Relaxed structures: Si0.09375Ge0.90625/Si0.625Ge0.375 on Si0.375Ge0.625(001)

Each layer is strained to the substrate's lattice, and an alloy is one quasirandom cell.

A superlattice of the two layers (Ge58Si38), relaxed in r2SCAN:
96
Lattice="7.8743 0 0 0 7.8743 0 0 0 33.3989" pbc="T T T"
Si 0.033 0.011 0.71
Ge 3.903 0.01 0.7
Ge 3.939 3.926 0.664
Ge 7.874 3.923 0.675
Si 1.945 0.008 2.091
Ge 5.93 0.03 2.092
Ge 1.971 3.928 2.098
Ge 5.904 3.907 2.114
Ge 1.966 1.94 3.502
Si 5.907 1.963 3.511
Ge 1.965 5.934 3.488
Ge 5.908 5.91 3.507
Ge 3.963 1.961 4.911
Ge 7.847 1.966 4.914
Ge 0.003 5.908 4.933
Ge 3.933 5.913 4.929
Ge 3.942 0.004 6.359
Ge 7.869 0.004 6.358
Ge 3.938 3.933 6.355
Ge 7.873 3.933 6.354
Ge 1.969 0.005 7.783
Ge 5.905 -0.001 7.79
Ge 1.965 3.933 7.79
Ge 5.909 3.938 7.797
Ge 1.965 1.965 9.222
Ge 5.909 1.961 9.227
Ge 1.965 5.91 9.221
Ge 5.91 5.914 9.226
Ge 3.935 1.964 10.649
Ge 0.003 1.938 10.665
Ge 3.939 5.91 10.653
Ge 7.873 5.936 10.669
Si 0.018 0.003 12.08
Ge 3.917 0.002 12.095
Ge 3.943 3.935 12.076
Ge 7.869 3.935 12.064
Si 1.934 7.873 13.449
Ge 5.94 0.027 13.488
Ge 1.962 3.941 13.486
Ge 5.913 3.911 13.514
Ge 1.953 1.929 14.862
Si 5.92 1.962 14.905
Ge 1.953 5.947 14.876
Ge 5.921 5.912 14.911
Ge 3.95 1.952 16.265
Ge 7.86 1.96 16.318
Ge 3.927 5.925 16.302
Ge 0.01 5.916 16.356
Ge 3.939 0.013 17.744
Si 7.873 0.012 17.732
Si 0.032 3.927 17.7
Ge 3.902 3.926 17.696
Si 1.935 0.012 19.087
Si 5.939 0.025 19.086
Si 1.937 3.926 19.09
Ge 5.936 3.911 19.066
Si 1.95 1.963 20.437
Si 1.952 5.911 20.41
Si 5.923 1.947 20.453
Ge 5.922 5.928 20.459
Si 3.935 1.96 21.742
Si 0.002 1.962 21.809
Si 0.042 5.911 21.814
Si 3.897 5.913 21.757
Ge 3.927 0.002 23.144
Si 0.03 3.94 23.13
Ge 3.905 3.934 23.115
Si 0.008 7.869 23.156
Si 1.943 0.023 24.51
Si 1.943 3.914 24.508
Ge 5.931 3.97 24.502
Si 5.93 7.843 24.504
Si 1.952 1.966 25.845
Ge 5.923 1.943 25.871
Ge 1.98 5.909 25.868
Si 5.896 5.931 25.895
Ge 3.899 1.963 27.232
Si 3.955 5.912 27.239
Ge 0.04 1.963 27.293
Ge 7.855 5.914 27.298
Ge 3.91 3.963 28.636
Si 0.011 0.003 28.685
Si 0.028 3.937 28.661
Ge 3.928 7.85 28.653
Si 5.926 0.026 30.002
Ge 5.933 3.91 30.025
Si 1.943 3.95 30.035
Si 1.949 7.862 30.036
Si 5.912 1.93 31.391
Si 1.963 1.964 31.353
Si 1.957 5.91 31.387
Ge 5.919 5.945 31.396
Si 0.012 1.932 32.716
Si 3.927 1.957 32.687
Si 3.913 5.915 32.723
Si 0.027 5.939 32.762
